Relaxed structures from a DFT study of a Si dangling bond (backed by two Si and one O) near the interface of ZrO2/SiO2 on Si(001)

They can include metastable forms and reference structures, such as a clean host or a free molecule. Learned potentials proposed many of the starting structures, and made any amorphous part.

A periodic cell (H3O130Si122Zr33, charge +1), relaxed in r2SCAN:
288
Lattice="10.8885 0 0 0 10.8885 0 1.0815 -0.3679 38.1182" pbc="T T T"
O 3.016 8.257 0.085
O 2.856 2.732 0.169
O 8.298 8.135 0.237
Si 4.042 3.858 0.289
Si 9.453 9.284 0.279
Si 1.548 1.799 0.405
Si 1.96 7.001 0.41
Si 7.222 6.954 0.492
Si 7.508 1.801 0.57
Si 9.175 3.59 0.612
Si 3.943 9.274 0.904
Si 0.22 8.141 1.56
Si 8.489 0.034 1.731
Si 2.766 0.168 1.69
Si 5.681 2.79 1.663
Si 3.026 5.442 1.745
Si 8.313 5.386 1.822
Si 0.085 2.789 1.883
Si 5.707 8.147 1.852
Si 4.3 1.409 3.031
Si 9.782 6.794 3.036
Si 1.527 9.492 3.034
Si 1.564 4.153 3.112
Si 7.066 9.602 3.107
Si 9.793 1.294 3.218
Si 6.936 4.098 3.183
Si 4.321 6.765 3.189
Si 5.637 0.033 4.434
Si 2.934 2.747 4.427
Si 2.92 8.179 4.442
Si 8.417 8.169 4.417
Si 0.27 -0.043 4.529
Si 8.361 2.704 4.471
Si 0.217 5.489 4.477
Si 5.665 5.45 4.58
Si 1.618 1.373 5.833
Si 6.992 1.372 5.825
Si 9.737 4.091 5.813
Si 1.565 6.84 5.831
Si 7.064 6.84 5.847
Si 4.292 9.546 5.809
Si 9.752 9.498 5.837
Si 4.256 4.083 5.853
Si 2.957 0.018 7.207
Si 8.374 0.001 7.154
Si 0.217 2.729 7.173
Si 5.645 2.732 7.186
Si 8.399 5.45 7.204
Si 2.916 5.474 7.183
Si 0.212 8.161 7.213
Si 5.667 8.19 7.182
Si 9.724 1.363 8.522
Si 1.567 4.114 8.536
Si 7.006 4.086 8.544
Si 4.3 6.811 8.541
Si 1.576 9.529 8.548
Si 7.038 9.547 8.544
Si 4.321 1.38 8.569
Si 9.748 6.807 8.582
Si 5.703 0.027 9.911
Si 11.062 -0.02 9.877
Si 8.353 2.709 9.898
Si 2.961 2.785 9.883
Si 5.654 5.447 9.91
Si 11.102 5.442 9.929
Si 2.956 8.181 9.905
Si 8.373 8.177 9.924
Si 1.567 1.383 11.121
Si 9.688 4.086 11.244
Si 4.361 9.538 11.242
Si 7.032 1.361 11.334
Si 4.322 4.105 11.321
Si 1.589 6.82 11.264
Si 6.994 6.817 11.272
Si 9.709 9.538 11.315
Si 2.975 0.089 12.447
Si 11.064 2.657 12.482
Si 8.344 5.462 12.627
Si 11.113 8.174 12.625
Si 8.332 -0.037 12.745
Si 5.682 2.729 12.708
Si 2.968 5.515 12.651
Si 5.685 8.184 12.678
Si 1.532 4.043 13.758
Si 1.674 9.61 13.788
Si 4.283 1.312 13.982
Si 9.787 1.327 13.977
Si 9.737 6.818 13.982
Si 7.016 4.122 14.082
Si 4.256 6.92 14.091
Si 7.003 9.485 14.205
Si 2.626 2.519 15.116
Si 10.945 5.187 15.125
Si 0.56 0.183 15.209
Si 8.732 2.97 15.244
Si 3.278 8.77 15.267
Si 5.094 10.4 15.294
Si 5.847 5.768 15.363
Si 8.242 7.851 15.509
O 1.569 1.39 15.652
O 9.851 4.086 15.721
O 7.061 6.767 15.805
H 0.853 5.817 16.199
O 3.056 3.34 16.448
O 8.179 2.195 16.569
O 11.196 10.238 16.598
H 5.372 -0.054 16.693
O 2.48 8.635 16.722
O 5.098 5.423 16.765
O 8.909 8.114 16.989
Si 1.28 9.354 17.576
O 6.478 3.579 17.924
Si 2.584 3.392 17.999
O 10.021 5.926 18.011
Si 7.857 2.74 18.063
O 1.062 3.993 18.105
Si 5.305 4.665 18.172
Si 9.777 7.514 18.237
O 11.22 8.247 18.27
O 9.225 3.492 18.547
O 2.661 1.904 18.599
O 3.821 4.215 18.68
Si 10.5 4.516 18.681
O 1.974 10.262 18.717
O 7.442 1.537 19.029
O 5.928 5.596 19.34
Si 2.063 0.759 19.555
O 8.989 7.751 19.66
O 11.451 1.26 19.936
O 6.637 10.115 20.023
O 10.738 4.781 20.248
Si 7.527 0.571 20.308
O 9.118 0.261 20.484
O 2.946 0.574 20.891
Si 6.375 5.216 20.854
Si 10.385 1.03 21.105
O 7.828 4.573 21.11
Si 9.192 8.02 21.255
Zr 5.962 8.834 21.357
O 5.298 4.162 21.49
O 6.353 6.681 21.566
O 10.386 8.972 21.584
O 7.077 1.23 21.705
O 3.263 5.757 21.738
O 10.024 2.421 21.924
Zr 9.724 4.481 21.863
O 4.116 8.241 21.965
O 9.327 6.621 22.121
O 7.852 8.615 22.07
O 2.864 3.144 22.201
O 1.525 7.657 22.242
Si 3.906 4.363 22.254
O 11.038 0.288 22.396
Si 3.003 7.173 22.459
O 5.324 10.329 22.635
Zr 3.168 1.026 22.812
O 11.303 4.823 23.201
Zr 0.67 9.223 23.182
Zr 7.579 6.652 23.39
O 2.559 9.959 23.359
Zr 6.584 0.87 23.607
O 4.896 1.976 23.674
O 1.615 1.809 23.813
O 3.865 4.585 23.912
O 6.467 5.026 23.921
Zr 10.431 1.543 24.032
O 8.86 4.882 23.995
O 8.413 2.012 24.078
O 3.33 7.194 24.128
O 5.877 7.633 24.12
Zr 1.856 3.83 24.218
Zr 4.42 9.207 24.213
Zr 10.424 6.027 24.817
O 11.456 7.839 24.771
O 10.632 10.612 24.83
O 8.723 7.47 24.86
O 6.241 10.152 24.956
Zr 7.525 3.633 25.132
Zr 5.024 5.944 25.083
O 3.722 0.317 25.168
O 10.984 3.098 25.327
O 6.591 1.684 25.639
O 1.378 5.472 25.559
Zr 4.539 2.219 25.823
O 2.71 3.033 25.987
O 5.595 4.024 26.051
Zr 2.13 7.313 26.126
O 3.718 8.753 26.132
O 6.698 6.282 26.438
O 3.755 6.023 26.638
O 8.591 9.777 26.616
O 9.774 6.004 26.701
Zr 6.793 -0.219 26.85
Zr 8.292 7.601 26.872
Zr 10.511 10.42 26.901
O 1.471 0.796 26.995
O 8 3.754 27.044
O 1.285 9.134 26.999
Zr 3.034 10.47 27.014
O 9.924 1.473 27.138
Zr 0.933 2.747 27.229
O 4.718 0.888 27.465
O 6.476 8.834 27.687
Zr 6.497 4.916 28.016
O 9.979 7.97 28.123
O 1.857 6.853 28.189
O 7.275 1.129 28.319
O 10.396 3.937 28.329
Zr 8.899 2.49 28.544
O 2.249 3.758 28.451
O 4.9 3.662 28.588
Zr 3.351 5.471 28.634
O 8.023 6.195 28.68
Zr 9.962 5.889 28.876
O 5.203 6.394 28.997
O 2.814 9.658 28.998
O 10.612 10.351 29.025
Zr 0.841 8.534 29.122
Zr 5.603 1.869 29.35
O 0.86 1.889 29.53
Zr 5.781 8.333 29.537
O 7.294 3.463 29.561
O 5.404 10.499 29.827
O 3.709 1.504 30.035
O 11.033 6.991 30.285
Zr 2.326 2.964 30.362
O 9.226 1.86 30.465
O 2.851 5.12 30.533
O 7.397 8.224 30.553
Zr 3.581 10.355 30.675
Zr 10.875 0.495 30.762
O 9.546 4.656 30.921
O 0.974 9.394 31.048
O 4.431 8.481 31.085
O 5.843 2.493 31.425
Zr 7.914 3.248 31.571
O 1.944 0.901 31.792
O 1.045 3.691 31.871
Si 10.571 4.521 32.149
Si 7.697 8.429 32.125
O 3.515 3.4 32.241
O 7.067 4.954 32.257
Zr 11.159 7.913 32.317
O 9.161 7.887 32.421
O 9.865 0.068 32.478
O 2.41 7.233 32.45
O 7.426 9.973 32.508
Zr 2.515 5.196 32.642
Si 4.831 2.608 32.694
O 7.812 1.724 32.85
O 11.216 5.845 32.801
O 3.185 9.861 32.896
O 6.503 7.604 32.951
Si 8.392 0.25 33.117
O 4.252 1.141 33.107
Si 2.738 0.503 33.17
O 4.729 5.952 33.172
Zr 4.075 7.987 33.152
O 9.756 3.622 33.274
Si 6.375 5.954 33.282
O 5.439 3.325 34.037
O 11.208 8.728 34.148
O 1.913 0.803 34.498
O 2.407 5.225 34.623
O 8.25 0.067 34.746
O 7.189 5.847 34.7
Si 9.975 3.456 34.918
O 3.409 7.644 35.036
O 11.501 2.91 35.275
O 8.793 2.518 35.472
O 3.479 2.56 35.54
O 9.634 4.922 35.504
O 9.255 7.479 35.463
Si 1.945 1.981 35.611
Si 5.109 2.808 35.554
Si 2.432 6.48 35.632
Si 10.753 8.149 35.568
Si 7.807 1.252 35.745
O 6.192 1.581 35.728
Si 8.482 6.069 35.658
O 11.821 7.003 35.982
O 5.434 3.811 36.813
O 10.791 9.241 36.812
O 1.84 1.291 37.089
O 2.896 5.905 37.096
O 7.848 6.003 37.166
O 8.141 0.778 37.254
H 10.773 3.652 37.416

A periodic cell (H3O130Si122Zr33, charge +1), relaxed in HSE06:
288
Lattice="10.8885 0 0 0 10.8885 0 1.0815 -0.3679 38.1182" pbc="T T T"
O 3.02 8.259 0.106
O 2.858 2.71 0.189
Si 4.039 3.836 0.295
O 8.3 8.125 0.255
Si 9.455 9.268 0.279
Si 1.551 1.777 0.409
Si 1.964 6.998 0.402
Si 7.224 6.944 0.494
Si 7.504 1.787 0.579
Si 9.167 3.57 0.634
Si 3.938 9.258 0.944
Si 0.222 8.129 1.561
Si 8.488 0.017 1.731
Si 2.763 0.161 1.711
Si 5.678 2.776 1.673
Si 3.021 5.429 1.738
Si 8.308 5.375 1.83
Si 0.085 2.769 1.887
Si 5.715 8.127 1.865
Si 4.3 1.4 3.043
Si 9.783 6.782 3.036
Si 1.521 9.481 3.041
Si 1.562 4.142 3.109
Si 7.069 9.59 3.113
Si 9.789 1.277 3.218
Si 6.93 4.087 3.188
Si 4.318 6.748 3.189
Si 5.637 0.02 4.438
Si 2.931 2.739 4.429
Si 2.92 8.166 4.44
Si 8.419 8.156 4.419
Si 8.359 2.693 4.468
Si 0.215 5.476 4.475
Si 0.266 10.831 4.532
Si 5.659 5.438 4.584
Si 1.615 1.363 5.831
Si 6.992 1.361 5.824
Si 9.735 4.079 5.809
Si 1.563 6.828 5.828
Si 7.062 6.828 5.846
Si 4.29 9.533 5.808
Si 9.749 9.486 5.84
Si 4.253 4.072 5.857
Si 2.955 0.008 7.202
Si 8.371 -0.009 7.152
Si 0.215 2.719 7.169
Si 5.643 2.721 7.184
Si 8.397 5.438 7.2
Si 2.913 5.466 7.181
Si 0.212 8.149 7.21
Si 5.666 8.18 7.179
Si 9.721 1.354 8.517
Si 1.563 4.104 8.53
Si 7.004 4.076 8.539
Si 4.297 6.803 8.536
Si 1.576 9.52 8.542
Si 7.035 9.538 8.54
Si 4.319 1.369 8.566
Si 9.746 6.796 8.577
Si 5.701 0.016 9.906
Si 11.06 -0.029 9.868
Si 8.351 2.7 9.892
Si 2.958 2.777 9.875
Si 5.652 5.438 9.9
Si 11.101 5.433 9.923
Si 2.956 8.175 9.9
Si 8.37 8.168 9.916
Si 1.564 1.373 11.111
Si 9.686 4.078 11.236
Si 4.361 9.529 11.239
Si 7.03 1.352 11.326
Si 4.319 4.099 11.311
Si 1.588 6.813 11.255
Si 6.99 6.809 11.261
Si 9.709 9.53 11.303
Si 2.973 0.083 12.437
Si 11.061 2.648 12.471
Si 2.97 5.512 12.642
Si 8.341 5.457 12.613
Si 11.112 8.166 12.612
Si 8.332 -0.047 12.732
Si 5.679 2.724 12.695
Si 5.685 8.174 12.671
Si 1.532 4.037 13.741
Si 1.673 9.601 13.774
Si 4.28 1.309 13.969
Si 9.783 1.318 13.965
Si 9.733 6.814 13.968
Si 7.013 4.117 14.065
Si 4.258 6.914 14.089
Si 7.007 9.472 14.19
Si 2.623 2.518 15.104
Si 10.936 5.176 15.101
Si 0.561 0.178 15.191
Si 8.723 2.961 15.229
Si 3.282 8.771 15.252
Si 5.099 10.394 15.267
Si 5.854 5.761 15.358
Si 8.246 7.845 15.506
O 1.566 1.387 15.618
O 9.84 4.079 15.687
O 7.065 6.763 15.787
H 0.832 5.797 16.187
O 3.032 3.332 16.444
O 8.173 2.197 16.56
O 11.209 10.245 16.587
H 5.378 -0.066 16.666
O 2.496 8.659 16.714
O 5.126 5.408 16.767
O 8.912 8.101 16.989
Si 1.293 9.369 17.568
O 6.474 3.554 17.938
Si 2.577 3.396 17.997
O 10.039 5.937 18.033
Si 7.863 2.732 18.058
O 1.064 4.009 18.122
Si 5.314 4.65 18.175
Si 9.792 7.524 18.241
O 11.231 8.259 18.252
O 9.222 3.503 18.524
O 2.641 1.914 18.608
O 3.823 4.211 18.664
Si 10.498 4.519 18.691
O 1.972 10.274 18.719
O 7.475 1.528 19.033
O 5.933 5.57 19.352
Si 2.052 0.768 19.563
O 9.026 7.772 19.673
O 11.437 1.251 19.949
O 6.639 10.119 20.043
Si 7.525 0.576 20.325
O 10.705 4.754 20.265
O 9.111 0.263 20.53
O 2.929 0.602 20.904
Si 6.365 5.211 20.875
Si 10.383 1.034 21.13
O 7.811 4.567 21.154
Si 9.194 8.013 21.275
Zr 5.968 8.831 21.363
O 5.274 4.176 21.513
O 6.344 6.679 21.575
O 7.058 1.24 21.712
O 10.365 8.968 21.66
O 3.249 5.78 21.762
Zr 9.709 4.482 21.885
O 10.026 2.423 21.95
O 4.13 8.254 21.978
O 9.314 6.608 22.128
O 7.843 8.591 22.073
O 2.845 3.173 22.235
Si 3.888 4.387 22.279
O 1.54 7.7 22.254
O 11.046 0.298 22.415
Si 3.009 7.201 22.475
O 5.377 10.298 22.658
Zr 3.129 1.052 22.822
O 11.272 4.817 23.23
Zr 0.684 9.243 23.206
Zr 7.568 6.654 23.399
O 2.578 9.982 23.365
Zr 6.572 0.881 23.608
O 4.868 1.953 23.669
O 1.596 1.837 23.816
O 3.85 4.607 23.933
O 6.459 5.04 23.94
Zr 10.426 1.563 24.041
O 8.845 4.897 24.016
O 8.405 2.022 24.092
O 3.335 7.221 24.141
O 5.874 7.633 24.142
Zr 1.843 3.849 24.246
Zr 4.428 9.222 24.225
Zr 10.414 6.047 24.82
O 11.452 7.855 24.775
O 10.632 10.645 24.843
O 8.711 7.464 24.867
O 6.223 10.18 24.982
Zr 7.505 3.643 25.138
Zr 5.023 5.952 25.099
O 3.704 0.333 25.192
O 10.993 3.09 25.35
O 6.568 1.707 25.62
O 1.366 5.501 25.552
Zr 4.526 2.215 25.814
O 2.703 3.04 25.991
O 5.583 4.034 26.058
Zr 2.129 7.331 26.13
O 3.698 8.779 26.133
O 6.69 6.294 26.452
O 3.743 6.044 26.637
O 8.598 9.785 26.625
O 9.772 6.022 26.701
Zr 6.805 -0.215 26.857
Zr 8.295 7.602 26.875
Zr 10.516 10.443 26.904
O 1.466 0.803 27.003
O 7.982 3.767 27.041
O 1.276 9.147 27.005
Zr 3.024 10.484 27.024
O 9.929 1.482 27.164
Zr 0.931 2.747 27.247
O 4.705 0.916 27.462
O 6.491 8.852 27.692
Zr 6.494 4.931 28.013
O 9.973 7.96 28.13
O 1.879 6.883 28.187
O 7.257 1.157 28.3
O 10.385 3.943 28.327
Zr 8.884 2.508 28.534
O 2.243 3.777 28.452
O 4.906 3.69 28.601
Zr 3.351 5.486 28.63
O 8.025 6.196 28.672
Zr 9.956 5.896 28.865
O 5.197 6.413 28.984
O 2.79 9.693 29.012
O 10.617 10.354 29.012
Zr 0.827 8.537 29.117
Zr 5.596 1.896 29.336
O 0.879 1.896 29.536
Zr 5.783 8.343 29.53
O 7.29 3.47 29.559
O 5.398 10.503 29.798
O 3.723 1.524 30.039
O 11.034 6.981 30.264
O 9.227 1.864 30.433
Zr 2.336 2.976 30.352
O 2.861 5.122 30.521
O 7.386 8.242 30.546
Zr 10.874 0.499 30.741
Zr 3.603 10.373 30.661
O 9.546 4.637 30.94
O 0.922 9.382 31.038
O 4.44 8.5 31.069
O 5.848 2.497 31.419
Zr 7.914 3.252 31.556
O 1.945 0.883 31.774
O 1.066 3.699 31.857
Si 7.708 8.44 32.112
O 3.524 3.415 32.225
Si 10.585 4.509 32.153
O 7.078 4.944 32.272
Zr 11.156 7.902 32.302
O 2.42 7.233 32.432
O 9.17 7.893 32.389
O 9.876 0.098 32.456
O 7.449 9.981 32.503
Zr 2.521 5.203 32.623
Si 4.83 2.613 32.682
O 7.83 1.737 32.828
O 11.235 5.842 32.779
O 6.523 7.609 32.939
O 3.204 9.864 32.872
Si 8.409 0.266 33.103
O 4.244 1.148 33.084
Zr 4.077 7.986 33.125
Si 2.739 0.498 33.153
O 4.748 5.971 33.156
O 9.8 3.614 33.294
Si 6.391 5.964 33.278
O 5.428 3.314 34.036
O 11.197 8.71 34.131
O 1.92 0.8 34.483
O 2.431 5.247 34.597
O 8.267 0.08 34.731
O 7.2 5.859 34.698
Si 9.998 3.449 34.933
O 3.429 7.661 35.009
O 11.52 2.9 35.304
O 3.49 2.533 35.549
O 8.817 2.509 35.477
O 9.635 4.91 35.518
O 9.273 7.462 35.468
Si 1.958 1.957 35.617
Si 5.115 2.79 35.553
Si 2.46 6.496 35.609
Si 10.765 8.14 35.559
Si 7.824 1.251 35.743
O 6.211 1.578 35.715
Si 8.489 6.062 35.662
O 11.85 7.012 35.964
O 5.434 3.781 36.821
O 10.795 9.22 36.813
O 1.861 1.256 37.088
O 2.922 5.93 37.075
O 7.851 6.004 37.167
O 8.143 0.78 37.255
H 10.753 3.629 37.434

A periodic cell (H3O130Si122Zr33, net moment 1 μB), relaxed in HSE06:
288
Lattice="10.8885 0 0 0 10.8885 0 1.0815 -0.3679 38.1182" pbc="T T T"
O 3.027 8.265 0.007
O 2.857 2.717 0.179
O 8.328 8.101 0.24
Si 4.037 3.837 0.307
Si 9.466 9.258 0.294
Si 1.596 1.722 0.436
Si 2.01 7.045 0.398
Si 7.207 6.964 0.522
Si 4.115 9.394 0.487
Si 7.51 1.786 0.596
Si 9.176 3.562 0.647
Si 0.246 8.137 1.571
Si 8.483 0.007 1.739
Si 2.818 0.055 1.656
Si 5.674 2.768 1.681
Si 3.03 5.45 1.736
Si 8.306 5.374 1.829
Si 5.643 8.177 1.781
Si 0.103 2.748 1.877
Si 4.274 1.371 3.008
Si 9.786 6.783 3.024
Si 1.526 9.52 3.031
Si 1.562 4.147 3.091
Si 7.038 9.564 3.077
Si 9.784 1.281 3.218
Si 6.924 4.091 3.187
Si 4.342 6.783 3.156
Si 5.63 0.016 4.411
Si 2.928 2.73 4.403
Si 2.916 8.178 4.408
Si 8.406 8.155 4.396
Si 8.35 2.695 4.463
Si 0.216 5.477 4.464
Si 0.251 10.824 4.524
Si 5.642 5.449 4.566
Si 1.605 1.362 5.813
Si 6.981 1.353 5.808
Si 4.248 4.068 5.835
Si 9.733 4.08 5.798
Si 1.569 6.836 5.806
Si 7.057 6.824 5.83
Si 4.286 9.532 5.788
Si 9.731 9.486 5.828
Si 8.359 -0.013 7.142
Si 2.951 0.008 7.184
Si 0.213 2.718 7.157
Si 5.636 2.717 7.167
Si 8.393 5.439 7.188
Si 2.908 5.463 7.162
Si 0.206 8.148 7.19
Si 5.661 8.18 7.163
Si 9.715 1.352 8.502
Si 1.559 4.106 8.518
Si 6.998 4.072 8.524
Si 4.293 6.801 8.518
Si 1.57 9.519 8.525
Si 7.025 9.537 8.532
Si 4.312 1.368 8.553
Si 9.743 6.797 8.564
Si 5.692 0.014 9.898
Si 11.055 -0.03 9.854
Si 8.347 2.699 9.88
Si 2.952 2.776 9.863
Si 5.647 5.436 9.886
Si 11.097 5.433 9.913
Si 2.951 8.173 9.884
Si 8.366 8.167 9.904
Si 1.558 1.372 11.1
Si 9.682 4.076 11.226
Si 1.585 6.813 11.245
Si 6.986 6.806 11.249
Si 4.353 9.526 11.23
Si 7.025 1.35 11.316
Si 4.315 4.098 11.299
Si 9.705 9.529 11.292
Si 2.965 0.081 12.429
Si 11.058 2.646 12.462
Si 2.966 5.51 12.633
Si 8.336 5.454 12.604
Si 11.107 8.166 12.604
Si 8.328 -0.048 12.723
Si 5.674 2.723 12.685
Si 5.68 8.17 12.662
Si 1.528 4.035 13.736
Si 1.667 9.6 13.771
Si 4.275 1.308 13.959
Si 9.779 1.317 13.958
Si 9.728 6.811 13.959
Si 7.009 4.115 14.058
Si 4.255 6.91 14.083
Si 7.003 9.47 14.181
Si 2.62 2.515 15.098
Si 10.93 5.173 15.092
Si 0.558 0.179 15.186
Si 8.719 2.96 15.222
Si 3.279 8.771 15.244
Si 5.095 10.392 15.256
Si 5.854 5.759 15.352
Si 8.243 7.842 15.499
O 1.563 1.387 15.622
O 9.834 4.079 15.69
O 7.063 6.761 15.792
H 0.822 5.794 16.183
O 3.034 3.324 16.444
O 8.172 2.199 16.561
O 11.207 10.25 16.59
H 5.371 -0.069 16.657
O 2.498 8.663 16.715
O 5.133 5.401 16.768
O 8.91 8.096 16.988
Si 1.293 9.372 17.563
Si 2.58 3.392 17.994
O 6.477 3.548 17.957
O 10.041 5.937 18.045
Si 7.868 2.729 18.059
O 1.068 4.007 18.127
Si 5.316 4.648 18.176
Si 9.792 7.525 18.238
O 11.231 8.262 18.252
O 9.226 3.501 18.53
O 2.642 1.914 18.617
O 3.825 4.208 18.666
Si 10.502 4.517 18.693
O 1.97 10.272 18.724
O 7.487 1.523 19.038
O 5.932 5.569 19.358
Si 2.053 0.765 19.567
O 9.03 7.776 19.675
O 11.439 1.248 19.959
O 6.643 10.119 20.053
Si 7.529 0.576 20.332
O 10.709 4.747 20.27
O 9.114 0.259 20.546
O 2.93 0.599 20.91
Si 6.37 5.209 20.877
Si 10.387 1.031 21.141
O 7.816 4.565 21.158
Si 9.2 8.011 21.277
Zr 5.974 8.828 21.371
O 5.28 4.175 21.52
O 6.351 6.677 21.579
O 7.059 1.241 21.718
O 10.372 8.963 21.669
O 3.254 5.779 21.768
Zr 9.715 4.479 21.889
O 10.031 2.421 21.961
O 4.135 8.252 21.976
O 9.319 6.605 22.129
O 7.85 8.589 22.079
O 2.853 3.171 22.242
Si 3.894 4.386 22.286
O 1.546 7.697 22.262
O 11.05 0.294 22.426
Si 3.016 7.201 22.481
O 5.382 10.296 22.666
Zr 3.136 1.048 22.828
O 11.279 4.812 23.237
Zr 0.689 9.241 23.216
Zr 7.576 6.652 23.405
O 2.584 9.978 23.372
Zr 6.578 0.879 23.616
O 4.874 1.95 23.677
O 1.604 1.832 23.821
O 3.856 4.608 23.939
O 6.466 5.039 23.944
O 8.852 4.895 24.022
Zr 10.433 1.559 24.055
O 8.412 2.017 24.1
O 3.344 7.222 24.146
O 5.882 7.634 24.145
Zr 4.435 9.222 24.237
Zr 1.85 3.845 24.256
Zr 10.421 6.043 24.83
O 11.459 7.851 24.783
O 8.719 7.461 24.874
O 10.639 10.639 24.852
O 6.233 10.178 24.989
Zr 7.51 3.641 25.145
Zr 5.032 5.95 25.105
O 3.714 0.326 25.199
O 11.003 3.085 25.359
O 6.575 1.705 25.627
O 1.375 5.497 25.558
Zr 4.534 2.208 25.826
O 2.712 3.035 25.996
O 5.589 4.03 26.059
Zr 2.139 7.326 26.14
O 3.708 8.775 26.142
O 6.699 6.289 26.456
O 3.752 6.041 26.639
O 8.605 9.781 26.634
O 9.782 6.019 26.708
Zr 6.811 -0.219 26.869
Zr 8.304 7.598 26.886
Zr 10.523 10.437 26.919
O 1.476 0.797 27.006
O 7.991 3.765 27.043
O 1.286 9.142 27.013
Zr 3.032 10.477 27.04
O 9.938 1.477 27.172
Zr 0.942 2.74 27.263
O 4.716 0.907 27.468
O 6.496 8.85 27.7
Zr 6.505 4.927 28.023
O 9.982 7.958 28.137
O 1.895 6.882 28.193
O 7.267 1.154 28.307
O 10.395 3.941 28.331
Zr 8.894 2.505 28.546
O 2.256 3.773 28.455
O 4.919 3.684 28.603
Zr 3.362 5.481 28.641
O 8.033 6.196 28.676
Zr 9.965 5.891 28.881
O 5.209 6.408 28.988
O 2.801 9.694 29.023
O 10.627 10.35 29.019
Zr 0.837 8.532 29.13
Zr 5.608 1.892 29.353
O 0.892 1.893 29.533
Zr 5.787 8.342 29.545
O 7.304 3.472 29.564
O 5.412 10.507 29.811
O 3.731 1.522 30.039
O 11.05 6.972 30.263
O 9.243 1.864 30.435
Zr 2.346 2.975 30.362
O 2.873 5.116 30.523
O 7.391 8.234 30.553
Zr 3.616 10.373 30.679
Zr 10.888 0.496 30.753
O 9.559 4.641 30.939
O 0.927 9.378 31.045
O 4.447 8.501 31.074
O 5.856 2.502 31.422
Zr 7.926 3.256 31.573
O 1.952 0.88 31.777
O 1.074 3.698 31.858
Si 7.719 8.431 32.121
O 3.532 3.411 32.226
Si 10.594 4.508 32.159
O 7.085 4.945 32.274
Zr 11.171 7.902 32.328
O 2.432 7.228 32.437
O 9.183 7.883 32.38
O 9.884 0.098 32.457
O 7.465 9.974 32.503
Zr 2.533 5.199 32.644
Si 4.838 2.61 32.691
O 7.835 1.727 32.815
O 11.246 5.84 32.782
O 6.534 7.604 32.948
O 3.204 9.859 32.875
Si 8.418 0.261 33.111
O 4.253 1.137 33.063
Si 2.744 0.495 33.163
O 4.758 5.968 33.161
Zr 4.082 7.981 33.156
O 9.805 3.613 33.29
Si 6.402 5.958 33.294
O 5.435 3.308 34.039
O 11.191 8.72 34.136
O 1.927 0.797 34.489
O 2.44 5.238 34.603
O 8.275 0.081 34.733
O 7.21 5.85 34.705
Si 10.007 3.446 34.942
O 3.425 7.641 35.009
O 11.528 2.889 35.299
O 3.498 2.526 35.533
O 8.816 2.507 35.456
O 9.645 4.91 35.509
O 9.271 7.462 35.453
Si 1.968 1.946 35.641
Si 5.122 2.786 35.567
Si 2.455 6.479 35.636
Si 10.759 8.142 35.572
O 6.22 1.573 35.707
Si 8.496 6.06 35.684
Si 7.83 1.249 35.755
O 11.84 7 35.935
O 5.442 3.779 36.823
O 10.805 9.216 36.819
O 1.884 1.243 37.099
O 2.892 5.913 37.095
O 7.866 5.999 37.178
O 8.165 0.792 37.257
H 10.734 3.614 37.434
